Relaxed structures: Ni8N

A uniaxial stress strained Ni8N along [001]. Positive strain is tensile. The atoms and the rest of the lattice relaxed, so that the only stress is the imposed one.

Ni8N (Fm-3m), +0.5% uniaxial strain along [001], spin-polarized, relaxed in PBEsol (VASP):
{"group": "I4/mmm", "cell": {"a": 5.024, "c": 7.155}, "sites": [["N", "2a", 0, 0, 0], ["Ni", "4d", 0, 0.5, 0.25], ["Ni", "4e", 0, 0, 0.2565], ["Ni", "8h", 0.2423, 0.2423, 0.5]]}

Ni8N (Fm-3m), +1% uniaxial strain along [001], spin-polarized, relaxed in PBEsol (VASP):
{"group": "I4/mmm", "cell": {"a": 5.015, "c": 7.19}, "sites": [["N", "2a", 0, 0, 0], ["Ni", "4d", 0, 0.5, 0.25], ["Ni", "4e", 0, 0, 0.2558], ["Ni", "8h", 0.242, 0.242, 0.5]]}

Ni8N (Fm-3m), +1.5% uniaxial strain along [001], spin-polarized, relaxed in PBEsol (VASP):
{"group": "I4/mmm", "cell": {"a": 5.007, "c": 7.226}, "sites": [["N", "2a", 0, 0, 0], ["Ni", "4d", 0, 0.5, 0.25], ["Ni", "4e", 0, 0, 0.255], ["Ni", "8h", 0.2416, 0.2416, 0.5]]}

Ni8N (Fm-3m), +1.5% uniaxial strain along [001], other dimensions held, spin-polarized, relaxed in PBEsol (VASP):
{"group": "I4/mmm", "cell": {"a": 5.034, "c": 7.226}, "sites": [["N", "2a", 0, 0, 0], ["Ni", "4d", 0, 0.5, 0.25], ["Ni", "4e", 0, 0, 0.2554], ["Ni", "8h", 0.2421, 0.2421, 0.5]]}
